Relaxed crystal structures

ZrTi5C6 (C2/m), relaxed in r2SCAN:
{"group": "C2/m", "cell": {"a": 5.391, "b": 9.336, "c": 5.389, "beta": 109.48}, "sites": [["Zr", "2a", 0, 0, 0], ["Ti", "2d", 0, 0.5, 0.5], ["Ti", "4g", 0, 0.3334, 0], ["Ti", "4h", 0, 0.1674, 0.5], ["C", "4i", 0.2571, 0, 0.745], ["C", "8j", 0.2437, 0.329, 0.744]]}

HfTi3C4 (C2/m), relaxed in r2SCAN:
{"group": "C2/m", "cell": {"a": 10.34, "b": 3.125, "c": 5.409, "beta": 100.01}, "sites": [["Hf", "2a", 0, 0, 0], ["Ti", "2d", 0, 0.5, 0.5], ["Ti", "4i", 0.2494, 0, 0.746], ["C", "4i", 0.127, 0, 0.3828], ["C", "4i", 0.3706, 0, 0.1312]]}

Ti6SiC4 (P63/mmc), relaxed in r2SCAN:
{"group": "P6_3/mmc", "cell": {"a": 3.075, "c": 32.295}, "sites": [["Ti", "4f", "1/3", "2/3", 0.04], ["Ti", "4e", 0, 0, 0.1134], ["Ti", "4f", "1/3", "2/3", 0.6868], ["Si", "2b", 0, 0, 0.25], ["C", "4f", "1/3", "2/3", 0.5733], ["C", "4f", "1/3", "2/3", 0.1528]]}
